Relaxed crystal structures

Sc2In2Zr2N3 (P-3m1), relaxed in r2SCAN:
{"group": "P-3m1", "cell": {"a": 3.242, "c": 15.317}, "sites": [["N", "1a", 0, 0, 0], ["Sc", "2d", "1/3", "2/3", 0.0828], ["N", "2d", "2/3", "1/3", 0.1701], ["Zr", "2c", 0, 0, 0.2503], ["In", "2d", "1/3", "2/3", 0.4133]]}

Sc2In2Zr2N3 (P-3m1), no spin, relaxed in r2SCAN:
{"group": "P-3m1", "cell": {"a": 3.239, "c": 15.339}, "sites": [["N", "1a", 0, 0, 0], ["Sc", "2d", "1/3", "2/3", 0.0825], ["N", "2d", "2/3", "1/3", 0.17], ["Zr", "2c", 0, 0, 0.2499], ["In", "2d", "2/3", "1/3", 0.4149]]}

Sc2Zr2Tl2C3 (R-3m), no spin, relaxed in r2SCAN:
{"group": "R-3m", "cell": {"a": 3.372, "c": 46.287}, "sites": [["Sc", "6c", 0, 0, 0.0836], ["Zr", "6c", 0, 0, 0.3047], ["Tl", "6c", 0, 0, 0.1942], ["C", "3a", 0, 0, 0], ["C", "6c", 0, 0, 0.3932]]}
